Relaxed structures: Pnma YAlO3(100) on Fd-3m La2Zr2O7(110)

2 cells of YAlO3(100) on 1 of La2Zr2O7(110), with [010] along [1-10]; the film is strained by +4.3% and +3.6% in the plane and −2.6% along its normal. The learned potential PET-MAD placed the film on the substrate, for up to three pairs of terminations. DFT then relaxed up to 6 Å on each side of the interface, with the rest of the substrate held and the rest of the film rigid, and the same atoms of each slab alone.

The interface (28 Al, 20 La, 154 O, 28 Y and 20 Zr atoms), relaxed in r2SCAN+rVV10:
250
Lattice="7.6252 0 0 0 10.7837 0 0 0 51.2" pbc="T T F"
O 1.7 8.136 6.732
O 5.925 8.134 6.738
La 3.809 9.623 6.961
Zr 0 9.255 7.058
O 1.493 0.008 7.285
O 6.132 0.007 7.284
O 3.814 0.68 8.606
La 1.927 6.744 8.738
La 5.697 6.744 8.733
O 0 2.134 8.826
O 3.813 5.228 8.816
O 3.81 8.34 8.772
Zr 1.81 1.202 8.901
Zr 5.815 1.199 8.9
O 0 5.549 8.885
O 0.003 8.571 8.891
O 2.254 2.711 10.278
O 5.368 2.712 10.273
O 1.597 10.747 10.424
O 6.027 10.748 10.425
Zr 3.811 4.118 10.584
La 7.624 4.053 10.578
La 3.812 9.314 10.813
Zr 0 9.361 10.804
O 2.242 5.39 11.088
O 5.381 5.387 11.093
O 1.597 8.108 11.066
O 6.028 8.105 11.061
O 3.813 0 12.623
La 1.906 1.348 12.623
La 5.719 1.348 12.623
O 0 2.696 12.623
O 3.813 3.158 12.623
O 0 5.854 12.623
Zr 1.906 6.74 12.623
Zr 5.719 6.74 12.623
O 3.813 7.626 12.623
O 0 10.322 12.623
O 2.233 5.392 14.203
O 5.392 5.392 14.203
O 1.579 8.088 14.203
O 6.046 8.088 14.203
La 0 4.044 14.53
Zr 3.813 4.044 14.53
Zr 0 9.436 14.53
La 3.813 9.436 14.53
O 1.579 0 14.856
O 6.046 0 14.856
O 2.233 2.696 14.856
O 5.392 2.696 14.856
O 3.813 0.462 16.436
Zr 1.906 1.348 16.436
Zr 5.719 1.348 16.436
O 0 2.234 16.436
O 3.813 4.93 16.436
O 0 5.392 16.436
La 1.906 6.74 16.436
La 5.719 6.74 16.436
O 3.813 8.088 16.436
O 0 8.55 16.436
O 1.579 0 18.015
O 6.046 0 18.015
O 2.233 2.696 18.015
O 5.392 2.696 18.015
La 0 4.044 18.342
Zr 3.813 4.044 18.342
Zr 0 9.436 18.342
La 3.813 9.436 18.342
O 2.233 5.392 18.669
O 5.392 5.392 18.669
O 1.579 8.088 18.669
O 6.046 8.088 18.669
O 3.813 0 20.249
La 1.906 1.348 20.249
La 5.719 1.348 20.249
O 0 2.696 20.249
O 3.813 3.158 20.249
O 0 5.854 20.249
Zr 1.906 6.74 20.249
Zr 5.719 6.74 20.249
O 3.813 7.626 20.249
O 0 10.322 20.249
O 1.531 8.289 21.555
O 6.063 8.117 21.811
O 5.412 5.41 21.854
O 2.279 5.476 21.9
La 3.806 9.18 22.056
O 5.868 0.066 22.175
La 0.011 4.136 22.2
Zr 3.834 4.114 22.198
Zr 7.569 9.381 22.199
O 5.39 2.708 22.417
O 2.2 2.756 22.536
O 1.606 10.772 22.686
Zr 5.79 1.264 23.763
O 7.542 2.259 23.936
Zr 1.803 1.411 23.99
O 0.495 8.323 24.04
O 3.932 4.881 24.125
O 3.919 7.944 24.112
O 0.099 5.366 24.173
O 3.839 0.999 24.49
La 5.731 6.318 24.474
La 2.114 6.406 24.489
O 6.241 10.121 24.457
O 0.875 0.557 25.7
Zr 0.137 9.405 25.661
La 4.178 9.653 25.714
O 6.406 8.153 26.549
O 1.82 8.272 26.48
O 2.431 5.505 26.993
O 5.894 5.48 26.985
O 5.861 0.004 27.115
O 2.811 -0.001 27.271
Y 0.359 6.585 27.712
Y 0.464 1.03 27.855
O 4.195 3.479 27.95
Al 2.356 4.038 28.095
Al 6.035 4.035 28.091
O 0.379 4.272 28.137
O 4.194 8.645 28.072
Al 2.331 9.197 28.112
Y 4.18 6.405 28.218
Al 6.035 9.202 28.152
O 0.375 9.654 28.16
Y 4.285 1.239 28.276
O 1.997 2.317 28.94
O 6.426 2.312 28.904
O 1.892 7.63 29.133
O 6.505 7.659 29.165
O 2.645 4.988 29.608
O 5.753 4.993 29.606
O 5.763 10.327 29.643
O 2.528 10.259 29.711
Y 0.384 3.785 30.392
Y 0.402 9.158 30.437
O 4.2 1.599 30.536
O 4.195 6.978 30.543
Al 2.3 1.109 30.645
Al 2.278 6.534 30.644
Al 6.111 6.542 30.65
O 0.373 0.743 30.669
Al 6.099 1.108 30.656
O 0.385 6.038 30.781
Y 4.177 9.219 30.836
Y 4.196 3.896 30.879
O 1.956 2.707 31.668
O 6.433 2.709 31.665
O 1.946 8.081 31.737
O 6.455 8.083 31.744
O 2.607 0.044 32.186
O 5.788 0.033 32.174
O 2.649 5.388 32.152
O 5.747 5.39 32.153
Y 0.382 1.186 33.022
Y 0.382 6.578 33.022
O 4.198 3.366 33.125
O 4.198 8.758 33.125
Al 2.291 3.831 33.228
Al 6.103 3.831 33.228
Al 2.291 9.223 33.228
Al 6.103 9.222 33.228
O 0.384 4.294 33.328
O 0.384 9.686 33.328
Y 4.199 1.085 33.429
Y 4.199 6.477 33.429
O 1.943 2.269 34.312
O 6.452 2.266 34.314
O 1.943 7.661 34.312
O 6.452 7.658 34.314
O 2.64 4.963 34.726
O 5.754 4.964 34.725
O 2.64 10.355 34.726
O 5.754 10.356 34.725
Y 0.387 3.778 35.611
Y 0.387 9.17 35.611
O 4.197 1.598 35.711
O 4.197 6.989 35.711
Al 2.291 1.134 35.812
Al 6.103 1.134 35.812
Al 2.291 6.526 35.812
Al 6.103 6.526 35.812
O 0.386 0.669 35.913
O 0.386 6.061 35.913
Y 4.195 3.883 36.016
Y 4.195 9.275 36.016
O 1.943 2.699 36.899
O 6.454 2.695 36.901
O 1.943 8.091 36.899
O 6.454 8.087 36.901
O 2.64 0.001 37.31
O 5.755 0.003 37.312
O 2.64 5.393 37.31
O 5.755 5.395 37.312
Y 0.382 1.186 38.194
Y 0.382 6.578 38.194
O 4.198 3.366 38.297
O 4.198 8.758 38.297
Al 2.291 3.831 38.4
Al 6.103 3.831 38.4
Al 2.291 9.223 38.4
Al 6.103 9.222 38.4
O 0.384 4.294 38.5
O 0.384 9.686 38.5
Y 4.199 1.085 38.601
Y 4.199 6.477 38.601
O 1.943 2.269 39.483
O 6.452 2.266 39.486
O 1.943 7.661 39.483
O 6.452 7.658 39.486
O 2.638 4.984 39.905
O 5.757 4.983 39.906
O 2.638 10.376 39.905
O 5.757 10.375 39.906
Y 0.385 3.799 40.762
Y 0.385 9.191 40.762
Al 2.259 1.129 41.012
Al 6.136 1.129 41.014
O 4.197 1.576 40.968
Al 2.259 6.521 41.012
Al 6.136 6.521 41.014
O 4.197 6.968 40.968
O 0.385 0.667 41.101
O 0.385 6.059 41.101
Y 4.197 3.945 41.223
Y 4.197 9.336 41.223
O 1.941 2.715 41.976
O 6.452 2.717 41.975
O 1.941 8.107 41.976
O 6.452 8.108 41.975
O 2.594 5.372 42.601
O 5.799 5.373 42.6
O 2.594 10.764 42.601
O 5.799 10.765 42.6
Y 0.386 1.169 43.492
O 4.197 3.539 43.458
Al 2.18 3.685 43.489
Al 6.216 3.685 43.488
Y 0.386 6.561 43.492
O 4.197 8.931 43.458
Al 2.18 9.076 43.489
Al 6.216 9.077 43.488
Y 4.197 1.363 43.716
O 0.385 4.281 43.697
Y 4.197 6.755 43.716
O 0.385 9.673 43.697
O 2.176 2.145 44.475
O 6.22 2.144 44.471
O 2.176 7.537 44.475
O 6.22 7.536 44.471

The strained slab of Pnma YAlO3(100) alone (28 Al, 84 O and 28 Y atoms), relaxed in r2SCAN+rVV10:
140
Lattice="7.6252 0 0 0 10.7837 0 0 0 30.72" pbc="T T F"
O 2.418 0.122 6.725
O 5.986 0.123 6.724
O 2.418 5.514 6.724
O 5.987 5.515 6.724
Y 0.39 0.908 7.477
O 4.202 3.39 7.488
Y 0.39 6.301 7.476
O 4.202 8.782 7.489
Y 4.203 1.116 7.677
Al 2.413 3.982 7.7
Al 5.992 3.983 7.7
O 0.389 4.126 7.724
Y 4.203 6.507 7.677
Al 2.413 9.374 7.7
Al 5.992 9.374 7.7
O 0.389 9.517 7.723
O 1.999 2.294 8.564
O 6.405 2.293 8.565
O 1.999 7.685 8.565
O 6.405 7.685 8.565
O 2.637 4.941 9.219
O 5.766 4.941 9.219
O 2.636 10.332 9.22
O 5.767 10.333 9.219
Y 0.39 3.736 9.954
Y 0.39 9.128 9.954
O 4.202 1.598 10.071
O 4.202 6.99 10.072
O 0.39 0.707 10.177
Al 2.329 1.145 10.166
Al 6.075 1.146 10.165
O 0.389 6.098 10.178
Al 2.329 6.537 10.166
Al 6.075 6.537 10.165
Y 4.202 3.852 10.419
Y 4.202 9.243 10.419
O 1.956 2.692 11.246
O 6.448 2.691 11.247
O 1.956 8.084 11.246
O 6.448 8.083 11.247
O 2.621 0.027 11.713
O 5.784 0.027 11.713
O 2.622 5.419 11.713
O 5.784 5.419 11.713
Y 0.387 1.186 12.56
Y 0.387 6.578 12.56
O 4.203 3.366 12.662
O 4.203 8.758 12.662
Al 2.296 3.831 12.765
Al 6.108 3.831 12.765
Al 2.296 9.223 12.765
Al 6.108 9.223 12.765
O 0.389 4.294 12.865
O 0.389 9.686 12.865
Y 4.204 1.085 12.967
Y 4.204 6.477 12.967
O 1.948 2.269 13.849
O 1.948 7.661 13.849
O 6.457 2.266 13.851
O 6.457 7.658 13.851
O 2.644 4.963 14.263
O 5.759 4.964 14.263
O 2.644 10.355 14.263
O 5.759 10.356 14.263
Y 0.392 3.778 15.148
Y 0.392 9.17 15.148
O 4.202 1.598 15.248
O 4.202 6.99 15.248
Al 2.296 1.134 15.349
Al 6.108 1.134 15.35
Al 2.296 6.526 15.349
Al 6.108 6.526 15.35
O 0.391 0.669 15.45
O 0.391 6.061 15.45
Y 4.199 3.883 15.554
Y 4.199 9.275 15.554
O 1.947 2.699 16.436
O 6.458 2.695 16.439
O 1.947 8.091 16.436
O 6.458 8.087 16.439
O 2.645 0.001 16.848
O 5.76 0.003 16.849
O 2.645 5.393 16.848
O 5.76 5.395 16.849
Y 0.387 1.186 17.732
Y 0.387 6.578 17.732
O 4.203 3.366 17.834
O 4.203 8.758 17.834
Al 2.296 3.831 17.937
Al 6.108 3.831 17.937
Al 2.296 9.223 17.937
Al 6.108 9.223 17.937
O 0.389 4.294 18.037
O 0.389 9.686 18.037
Y 4.204 1.085 18.139
Y 4.204 6.477 18.139
O 1.948 2.269 19.021
O 6.457 2.266 19.023
O 1.948 7.661 19.021
O 6.457 7.658 19.023
O 2.643 4.984 19.443
O 5.761 4.983 19.443
O 2.643 10.376 19.443
O 5.761 10.375 19.443
Y 0.389 3.799 20.299
Y 0.389 9.191 20.299
Al 2.264 1.129 20.55
O 4.202 1.577 20.505
Al 2.264 6.521 20.55
O 4.202 6.968 20.505
O 0.39 0.667 20.639
Al 6.141 1.129 20.552
O 0.39 6.059 20.639
Al 6.141 6.521 20.552
Y 4.202 3.945 20.761
Y 4.202 9.336 20.761
O 1.946 2.716 21.513
O 6.457 2.717 21.513
O 1.946 8.107 21.513
O 6.457 8.109 21.513
O 2.599 5.372 22.138
O 5.804 5.373 22.137
O 2.599 10.764 22.138
O 5.804 10.765 22.137
Y 0.391 1.169 23.029
O 4.202 3.539 22.996
Al 2.185 3.685 23.026
Al 6.221 3.685 23.026
Y 0.391 6.561 23.029
O 4.202 8.931 22.996
Al 2.185 9.077 23.026
Al 6.221 9.077 23.026
O 0.39 4.281 23.235
O 0.39 9.673 23.235
Y 4.202 1.363 23.253
Y 4.202 6.755 23.253
O 2.18 2.145 24.012
O 6.225 2.144 24.009
O 2.18 7.537 24.012
O 6.225 7.536 24.009
